Relaxed surfaces of MnFeAl4 (Cmmm)

Miller indices refer to the conventional cell with roughly a = 4.3 Å, b = 8.4 Å, c = 4.3 Å. A slab's termination, or an adsorbate's site, needn't be the most stable one. Unless it was free, the lattice is the bulk crystal's, which may come from another functional.

A (010) slab (16 Al, 4 Fe and 4 Mn atoms), relaxed in r2SCAN:
24
Lattice="4.365 0 0 0 4.3688 0 0 0 29.9142" pbc="T T F"
Al 0 0 7.303
Al 2.182 2.184 7.304
Fe 2.182 0 8.543
Mn 0 2.184 8.511
Al 0 0 9.873
Al 2.182 2.184 9.877
Al 2.182 0 11.454
Al 0 2.184 11.451
Mn 0 0 12.804
Fe 2.182 2.184 12.805
Al 2.182 0 14.167
Al 0 2.184 14.162
Al 2.182 2.184 15.748
Al 0 0 15.752
Fe 2.182 0 17.109
Mn 0 2.184 17.111
Al 0 0 18.464
Al 2.182 2.184 18.46
Al 2.182 0 20.037
Al 0 2.184 20.041
Mn 0 0 21.402
Fe 2.182 2.184 21.372
Al 2.182 0 22.611
Al 0 2.184 22.612
